Relaxed structures: Rh(001) on In2O3(0001) (corundum structure)

The metal film is strained to fit the substrate, and the learned potential PET-MAD placed it. DFT then relaxed the substrate's upper half and the film's two nearest planes, with the rest of the film rigid.

The substrate's slab alone (32 In and 48 O atoms), relaxed in r2SCAN+rVV10:
80
Lattice="5.4973 9.5216 0 -10.9946 0 0 0 0 26.7166" pbc="T T F"
In -8.248 1.589 5.5
In -2.75 1.589 5.5
In -5.499 6.35 5.5
In -0.002 6.35 5.5
O -4.728 1.693 5.641
O 0.769 1.693 5.641
O -7.166 3.248 5.644
O -1.669 3.248 5.644
O -4.6 4.583 5.643
O 0.897 4.583 5.643
O -1.979 6.454 5.641
O 3.518 6.454 5.641
O -4.418 8.009 5.644
O 1.08 8.009 5.644
O -1.851 9.344 5.643
O 3.646 9.344 5.643
In -5.498 0.001 6.588
In -0.001 0.001 6.588
In -2.749 4.762 6.588
In 2.748 4.762 6.588
In -5.497 3.174 7.047
In 0 3.174 7.047
In -2.749 7.935 7.047
In 2.749 7.935 7.047
O -9.33 0.003 8.082
O -3.833 0.003 8.082
O -6.331 1.441 8.082
O -0.834 1.441 8.082
O -9.076 3.316 8.079
O -3.579 3.316 8.079
O -6.582 4.763 8.082
O -1.084 4.763 8.082
O -3.582 6.201 8.082
O 1.915 6.201 8.082
O -6.328 8.077 8.079
O -0.83 8.077 8.079
In -8.246 1.587 8.978
In -2.749 1.587 8.978
In -5.497 6.348 8.978
In 0 6.348 8.978
In -5.498 -0.001 9.599
In -0.001 -0.001 9.599
In -2.749 4.76 9.599
In 2.748 4.76 9.599
O -7.402 0.143 10.532
O -1.905 0.143 10.532
O -9.918 1.575 10.532
O -4.421 1.575 10.532
O -7.421 3.038 10.533
O -1.924 3.038 10.533
O -4.653 4.904 10.532
O 0.844 4.904 10.532
O -7.169 6.336 10.532
O -1.672 6.336 10.532
O -4.673 7.799 10.533
O 0.825 7.799 10.533
In -5.499 3.172 11.558
In -0.002 3.172 11.558
In -2.75 7.932 11.558
In 2.747 7.932 11.558
In -8.248 1.584 12.024
In -2.751 1.584 12.024
In -5.499 6.345 12.024
In -0.002 6.345 12.024
O -6.396 1.765 12.953
O -0.899 1.765 12.953
O -3.833 3.098 12.954
O 1.664 3.098 12.954
O -6.269 4.651 12.953
O -0.771 4.651 12.953
O -3.647 6.526 12.953
O 1.85 6.526 12.953
O -1.085 7.858 12.954
O 4.413 7.858 12.954
O -3.52 9.412 12.953
O 1.977 9.412 12.953
In -2.751 4.758 13.069
In 2.746 4.758 13.069
In -0.002 9.519 13.069
In 5.495 9.519 13.069

The strained film alone (60 Rh atoms), relaxed in r2SCAN+rVV10:
60
Lattice="5.4973 9.5216 0 -10.9946 0 0 0 0 26.7166" pbc="T T F"
Rh -0.231 0.228 15.418
Rh -8.66 0.862 15.418
Rh -6.095 1.497 15.418
Rh -3.529 2.132 15.418
Rh -0.964 2.767 15.418
Rh 1.601 3.402 15.418
Rh -6.828 4.036 15.418
Rh -4.262 4.671 15.418
Rh -1.697 5.306 15.418
Rh 0.868 5.941 15.418
Rh 3.434 6.575 15.418
Rh -4.995 7.21 15.418
Rh -2.43 7.845 15.418
Rh 0.135 8.48 15.418
Rh 2.701 9.114 15.418
Rh -4.45 0.546 17.282
Rh -1.884 1.181 17.282
Rh 0.681 1.815 17.282
Rh -7.748 2.45 17.282
Rh -5.183 3.085 17.282
Rh -2.617 3.72 17.282
Rh -0.052 4.355 17.282
Rh 2.513 4.989 17.282
Rh -5.916 5.624 17.282
Rh -3.35 6.259 17.282
Rh -0.785 6.894 17.282
Rh 1.78 7.528 17.282
Rh 4.346 8.163 17.282
Rh -4.083 8.798 17.282
Rh -1.518 9.433 17.282
Rh -0.237 0.229 19.205
Rh -8.666 0.864 19.205
Rh -6.101 1.499 19.205
Rh -3.535 2.133 19.205
Rh -0.97 2.768 19.205
Rh 1.596 3.403 19.205
Rh -6.834 4.038 19.205
Rh -4.268 4.673 19.205
Rh -1.703 5.307 19.205
Rh 0.863 5.942 19.205
Rh 3.428 6.577 19.205
Rh -5.001 7.212 19.205
Rh -2.436 7.846 19.205
Rh 0.13 8.481 19.205
Rh 2.695 9.116 19.205
Rh -4.452 0.547 21.099
Rh -1.886 1.181 21.099
Rh 0.679 1.816 21.099
Rh -7.75 2.451 21.099
Rh -5.184 3.086 21.099
Rh -2.619 3.72 21.099
Rh -0.054 4.355 21.099
Rh 2.512 4.99 21.099
Rh -5.917 5.625 21.099
Rh -3.352 6.26 21.099
Rh -0.787 6.894 21.099
Rh 1.779 7.529 21.099
Rh 4.344 8.164 21.099
Rh -4.085 8.799 21.099
Rh -1.52 9.433 21.099
